Relaxed crystal structures

Hf6NiAl2 (P-62m), relaxed in r2SCAN:
{"group": "P-62m", "cell": {"a": 7.806, "c": 3.308}, "sites": [["Hf", "3f", 0.3996, 0, 0], ["Hf", "3g", 0.7469, 0, 0.5], ["Ni", "1a", 0, 0, 0], ["Al", "2d", "1/3", "2/3", 0.5]]}

SrNi2Al9 (P6/mmm), relaxed in r2SCAN:
{"group": "P6/mmm", "cell": {"a": 7.868, "c": 3.908}, "sites": [["Sr", "1a", 0, 0, 0], ["Ni", "2c", "1/3", "2/3", 0], ["Al", "3f", 0.5, 0, 0], ["Al", "6m", 0.2129, 0.4258, 0.5]]}

ErNiAl4 (Cmcm), relaxed in r2SCAN:
{"group": "Cmcm", "cell": {"a": 4.012, "b": 15.221, "c": 6.578}, "sites": [["Er", "4c", 0, 0.3814, 0.25], ["Ni", "4c", 0, 0.7274, 0.25], ["Al", "4a", 0, 0, 0], ["Al", "4c", 0, 0.5765, 0.25], ["Al", "8f", 0, 0.1885, 0.0531]]}

DyNiAl (P-62m), relaxed in r2SCAN:
{"group": "P-62m", "cell": {"a": 6.917, "c": 3.872}, "sites": [["Dy", "3f", 0.4183, 0, 0], ["Ni", "1a", 0, 0, 0], ["Ni", "2d", "1/3", "2/3", 0.5], ["Al", "3g", 0.7673, 0, 0.5]]}

Ho2Ni2Al (Immm), relaxed in r2SCAN:
{"group": "Immm", "cell": {"a": 4.149, "b": 5.334, "c": 8.222}, "sites": [["Ho", "4i", 0, 0, 0.2979], ["Ni", "4g", 0, 0.2658, 0], ["Al", "2b", 0, 0.5, 0.5]]}

ErNi3Al9 (R32), relaxed in r2SCAN:
{"group": "R32", "cell": {"a": 7.227, "c": 27.168}, "sites": [["Er", "6c", 0, 0, 0.1668], ["Ni", "18f", -0.0001, 0.3401, 0.5817], ["Al", "6c", 0, 0, 0.0521], ["Al", "6c", 0, 0, 0.2817], ["Al", "6c", 0, 0, 0.3872], ["Al", "9d", 0.334, 0, 0], ["Al", "9e", 0.209, 0, 0.5], ["Al", "18f", -0.0001, 0.6701, 0.4328]]}

Er5Ni3Al3Ge4 (Pmmn), relaxed in r2SCAN:
{"group": "Pmmn", "origin": 2, "cell": {"a": 4.154, "b": 18.993, "c": 6.826}, "sites": [["Er", "2a", 0.25, 0.25, 0.111], ["Er", "4e", 0.25, 0.0707, 0.9985], ["Er", "4e", 0.25, 0.1186, 0.4936], ["Ni", "2a", 0.25, 0.25, 0.7027], ["Ni", "4e", 0.25, 0.5261, 0.671], ["Al", "2b", 0.25, 0.75, 0.5289], ["Al", "4e", 0.25, 0.6781, 0.1867], ["Ge", "4e", 0.25, 0.5384, 0.3003], ["Ge", "4e", 0.25, 0.6461, 0.7924]]}

La5Ni2Al3 (Cmcm), relaxed in r2SCAN:
{"group": "Cmcm", "cell": {"a": 14.252, "b": 6.87, "c": 10.445}, "sites": [["La", "4c", 0, 0.1059, 0.25], ["La", "8e", 0.3746, 0, 0], ["La", "8g", 0.2164, 0.7554, 0.25], ["Ni", "8f", 0, 0.1699, 0.5612], ["Al", "4c", 0, 0.6197, 0.25], ["Al", "8e", 0.1461, 0, 0]]}
